Relaxed surfaces of La2Cu9Mn3As7 (P-6)

Miller indices refer to the conventional cell with roughly a = 9.9 Å, c = 4.0 Å. A slab's termination, or an adsorbate's site, needn't be the most stable one. Unless it was free, the lattice is the bulk crystal's, which may come from another functional.

A (10-10) slab (28 As, 36 Cu, 8 La and 12 Mn atoms), relaxed in r2SCAN with the first 34 atoms held:
84
Lattice="8.2476 0 0 4.1238 10.1176 0 0 0 31.9774" pbc="T T F"
As 2.062 3.877 12.654
As 6.186 3.877 12.654
Cu 4.124 0.488 13.049
Cu 8.248 0.488 13.049
Cu 6.186 9.718 14.169
Cu 10.31 9.718 14.169
As 6.186 7.34 14.528
As 10.31 7.34 14.528
Mn 2.062 2.227 14.606
Mn 6.186 2.227 14.606
La 4.124 5.059 14.615
La 8.248 5.059 14.615
Cu 4.124 8.475 15.228
Cu 8.248 8.475 15.228
As 4.124 0.889 15.381
As 8.248 0.889 15.381
As 2.062 3.979 16.596
As 6.186 3.979 16.596
Mn 6.186 6.553 17.014
Mn 10.31 6.553 17.014
Cu 4.124 2.924 17.328
Cu 8.248 2.924 17.328
La 2.062 0.059 17.526
La 6.186 0.059 17.526
As 4.124 7.879 17.84
As 8.248 7.879 17.84
Cu 2.062 3.154 18.876
Cu 6.186 3.154 18.876
As 4.124 1.455 19.369
As 8.248 1.455 19.369
Cu 4.124 6.054 19.354
Cu 8.248 6.054 19.354
Cu 6.186 7.465 19.538
Cu 10.31 7.465 19.538
As 6.186 8.377 7.67
As 10.31 8.377 7.67
Mn 2.062 0.628 8.712
Mn 6.186 0.628 8.712
Cu 4.124 8.844 8.756
Cu 8.248 8.844 8.756
La 6.186 5.349 8.926
La 10.31 5.349 8.926
As 4.124 2.853 8.974
As 8.248 2.853 8.974
Cu 6.186 8.33 10.133
Cu 10.31 8.33 10.133
Cu 4.124 0.975 10.442
Cu 8.248 0.975 10.442
Cu 2.062 2.516 10.575
Cu 6.186 2.516 10.575
As 4.124 6.507 10.734
As 8.248 6.507 10.734
Cu 4.124 3.938 11.271
Cu 8.248 3.938 11.271
Cu 4.124 8.785 11.393
Cu 8.248 8.785 11.393
As 2.062 0.149 11.684
As 6.186 0.149 11.684
Mn 6.186 6.4 12.194
Mn 10.31 6.4 12.194
Cu 4.124 9.098 20.024
Cu 8.248 9.098 20.024
As 6.186 5.137 20.367
As 10.31 5.137 20.367
Cu 4.124 3.596 20.494
Cu 8.248 3.596 20.494
Mn 2.062 1.458 21.058
Mn 6.186 1.458 21.058
As 6.186 9.028 21.31
As 10.31 9.028 21.31
Cu 2.062 3.843 22.328
Cu 6.186 3.843 22.328
Cu 4.124 5.168 22.399
Cu 8.248 5.168 22.399
Mn 6.186 6.796 22.61
Mn 10.31 6.796 22.61
Cu 4.124 2.639 22.85
Cu 8.248 2.639 22.85
La 4.124 9.634 23.372
La 8.248 9.634 23.372
As 2.062 1.846 23.68
As 6.186 1.846 23.68
As 4.124 6.781 24.054
As 8.248 6.781 24.054

A (12-31) slab (28 As, 36 Cu, 8 La and 12 Mn atoms), relaxed in r2SCAN with the first 36 atoms held:
84
Lattice="10.9259 0 0 -1.5945 12.9747 0 0 0 25.9835" pbc="T T F"
As 5.671 7.057 11.048
As 3.87 10.988 11.144
Cu 6.069 9.741 11.177
Cu 6.681 0.219 11.301
La 1.577 2.817 11.548
As 1.325 5.886 11.65
As -0.283 9.851 11.592
Cu 8.271 11.093 11.67
Mn 0.443 12.329 11.749
As 10.604 0.438 11.991
Cu 6.656 2.616 11.998
La 8.554 7.596 12.016
As 8.613 4.499 12.06
As 4.444 3.562 12.3
Cu 1.025 8.04 12.777
Cu 2.05 10.462 12.814
Cu 6.297 5.02 12.889
Cu 5.539 11.396 12.986
Cu 3.331 12.608 12.997
Mn 5.21 8.31 13.253
Mn -0.266 5.043 13.526
As 7.227 9.869 13.631
As 7.021 0.826 13.727
Cu 7.625 12.553 13.76
Cu 8.238 3.032 13.884
La 3.134 5.63 14.131
As 2.881 8.699 14.233
As 1.274 12.664 14.176
Cu 0.496 0.931 14.253
Mn 3.594 2.167 14.332
As 1.234 3.25 14.574
Cu 8.212 5.429 14.581
As -0.757 7.312 14.643
La -0.815 10.408 14.599
As 6.001 6.375 14.883
Cu 6.482 2.446 15.58
As 4.13 4.533 8.277
Mn 2.098 3.109 8.4
As 2.337 8.273 8.396
Cu 4.384 6.934 8.879
As 9.096 6.997 8.948
As -0.366 3.161 8.962
Cu 2.073 5.863 8.996
La 10.732 0.2 9.076
As 7.524 10.609 9.226
Mn 5.44 11.942 9.193
Mn 9.677 9.381 9.266
As 2.653 0.807 9.427
As 6.968 1.599 9.418
La 7.096 4.764 9.388
Cu 6.975 8.253 9.378
Cu 4.209 9.252 9.55
Cu 4.547 2.595 9.898
Cu 0.465 7.577 9.981
Cu 4.676 0.023 10.07
Cu -0.478 5.255 10.066
Cu 1.744 9.718 10.284
Mn 3.825 5.243 10.71
Mn 9.039 2.263 10.872
Cu 2.947 7.617 10.978
Cu 4.461 12.257 15.21
Cu 7.764 7.966 15.391
Cu 2.409 10.707 15.586
Cu 8.409 1.004 15.793
Cu 0.549 5.376 15.972
Cu 10.537 2.419 16.107
Mn 1.296 7.963 16.092
Mn 6.754 11.271 16.332
As 8.637 3.788 16.404
As 8.864 12.929 16.364
Cu 2.503 3.786 16.531
Cu 9.731 8.444 16.842
La 4.684 8.475 16.759
Cu 7.285 5.821 16.878
As 4.474 2.539 17.031
Mn 4.796 5.091 17.039
La 1.007 12.958 17.108
Cu 5.977 0.708 17.22
As 2.547 6.128 17.268
As 4.167 11.376 17.335
As 0.68 10.035 17.38
Cu 9.24 10.795 17.398
Cu 6.658 3.509 17.636
As 7.532 9.099 17.558

A (10-11) slab (28 As, 36 Cu, 8 La and 12 Mn atoms, net moment 2 μB), relaxed in r2SCAN with the first 36 atoms held:
84
Lattice="10.1421 0 0 5.0712 9.6777 0 0 0 30.2173" pbc="T T F"
Cu 4.124 1.868 11.895
As 8.713 1.879 11.901
Mn 7.894 6.985 12.026
As 12.922 7.102 12.082
Cu 10.535 7.414 12.229
As 2.306 3.244 12.544
Cu 7.312 3.792 12.802
As 6.243 8.81 12.886
Mn 13.785 9.279 13.107
As 10.148 9.672 13.292
As 9.273 5.442 13.579
Cu 2.73 0.812 13.677
Cu 11.796 5.597 13.652
La 5.069 6.188 13.93
Cu 7.019 1.46 13.982
La 10.154 2.622 14.53
Cu 9.669 7.558 14.575
Mn 3.608 3.115 14.762
As 6.137 3.484 14.936
Cu 6.347 9.089 15.297
Cu 11.566 9.056 15.281
Cu 4.124 0.11 15.626
As 8.713 0.122 15.632
Mn 7.894 5.227 15.757
As 12.922 5.345 15.813
Cu 10.535 5.657 15.96
As 2.306 1.487 16.274
Cu 7.312 2.035 16.532
As 6.243 7.053 16.617
Mn 13.785 7.522 16.838
As 10.148 7.915 17.023
As 9.273 3.685 17.31
Cu 11.796 3.839 17.383
Cu 7.801 8.732 17.408
La 5.069 4.431 17.661
Cu 12.09 9.38 17.713
As 8.613 3.469 8.137
Cu 7.043 1.526 8.228
As 13.105 8.944 8.294
Cu 11.003 3.011 8.375
As 2.588 4.772 8.687
As 1.438 0.73 9.032
Cu 10.841 9.065 9.1
Cu 4.864 4 9.255
Mn 9.203 1.317 9.43
Cu 7.842 5.421 9.428
As 5.063 1.629 9.58
Cu 12.04 6.903 9.613
Cu 2.78 2.585 9.9
As 9.385 7.268 9.897
La 5.265 7.817 9.96
Cu 7.197 3.144 10.18
Mn 8.472 9.521 10.418
Cu 12.802 9.065 10.693
La 10.261 4.433 10.779
Mn 3.475 4.96 11.093
As 6.109 5.151 11.15
Cu 1.19 1.161 11.482
Cu 6.414 1.243 11.592
La 10.152 0.879 18.187
Cu 9.469 5.858 18.386
Mn 3.451 1.308 18.618
As 5.982 1.638 18.597
Cu 11.643 7.063 18.778
Cu 5.883 7.201 19.042
Mn 7.759 3.282 19.269
As 13.75 8.135 19.321
Cu 9.315 8.297 19.267
As 2.807 3.669 19.63
Cu 10.497 3.943 19.628
Cu 7.509 0.646 20.234
Cu 1.506 1.931 20.619
As 6.237 5.198 20.55
Mn 3.672 5.855 20.703
Cu 7.775 7.008 20.711
As 7.65 9.485 20.672
As 10.241 6.327 20.762
As 9.292 2.272 21.113
Cu 8.587 4.652 21.171
Cu 12.133 7.819 21.166
La 5.164 2.438 21.309
Mn 9.712 8.561 21.9
La 14.807 9.159 21.915
As 6.709 0.083 22.549

A (21-31) slab (28 As, 36 Cu, 8 La and 12 Mn atoms), relaxed in r2SCAN with the first 42 atoms held:
84
Lattice="10.9258 0 0 1.5942 12.9747 0 0 0 24.9967" pbc="T T F"
As 2.328 3.452 10.403
As 8.375 12.821 10.429
Mn 5.792 8.328 10.473
Cu 9.536 10.381 10.494
Cu 2.891 9.592 10.641
As 4.954 10.76 10.612
Mn 11.236 5.011 10.782
La 3.874 0.826 10.903
Cu 4.672 4.259 10.937
Cu 2.743 6.037 11.131
Cu 2.603 12.028 11.107
Cu 0.443 1.57 11.317
La 7.835 5.624 11.357
Cu 1.142 7.954 11.371
Mn 7.23 2.18 11.451
As 8.152 8.685 11.506
As 9.613 3.178 11.801
As 11.715 10.416 11.77
Cu 7.34 10.976 11.815
As 4.945 6.455 12.002
Cu 10.065 12.304 12.01
As 5.224 2.659 13.012
As 0.771 6.265 12.986
Cu 6.385 0.219 13.077
Mn 4.235 11.141 13.056
As 1.803 0.598 13.196
Cu 12.26 12.405 13.224
Mn 9.679 7.823 13.365
La 2.317 3.638 13.486
Cu 3.116 7.072 13.52
Cu 10.378 1.865 13.69
Cu 1.186 8.849 13.714
Cu 9.813 4.382 13.901
La 6.279 8.437 13.94
Mn 5.674 4.992 14.034
Cu 10.512 10.766 13.954
As 6.595 11.498 14.089
As 8.565 0.254 14.353
Cu 4.19 0.814 14.398
As 8.057 5.99 14.384
Cu 6.914 2.142 14.594
As 3.388 9.268 14.585
As 4.008 0.722 7.653
As 6.254 7.921 7.89
As 9.81 9.986 7.935
Mn 7.441 5.776 7.987
Mn 1.951 2.005 8.253
Cu 10.684 7.768 8.362
La 7.011 10.97 8.377
Cu 4.088 8.318 8.65
Cu 4.19 3.135 8.668
Cu 6.021 1.42 8.795
As 9.761 5.691 8.772
La 9.338 2.802 8.927
Cu 2.723 5.224 8.871
Cu 3.959 12.304 8.926
As 0.232 0.433 9.082
As 2.029 7.512 9.11
Cu 8.375 8.164 9.125
Mn 10.616 12.102 9.102
As 6.443 3.751 9.182
Cu 5.098 6.043 9.234
Cu 11.674 9.678 9.432
As 10.346 9.115 15.649
As 3.738 5.53 15.721
As 11.092 3.527 15.825
Cu 7.48 4.227 15.779
Mn 0.775 0.958 15.892
Cu 9.108 2.325 15.94
La 11.709 6.411 15.901
Cu 8.344 7.843 15.948
Cu 1.725 10.08 15.988
Mn 8.279 10.787 15.994
Cu 5.037 3.413 16.105
Cu 10.945 11.786 16.144
Cu 2.52 3.57 16.411
Mn 4.417 7.835 16.495
La 4.687 11.356 16.544
Cu 7.688 0.392 16.601
Cu 5.425 0.995 16.585
As 3.192 1.375 16.654
As 6.588 9.007 17.053
As 7.07 2.551 17.355
As 1.9 11.957 17.445
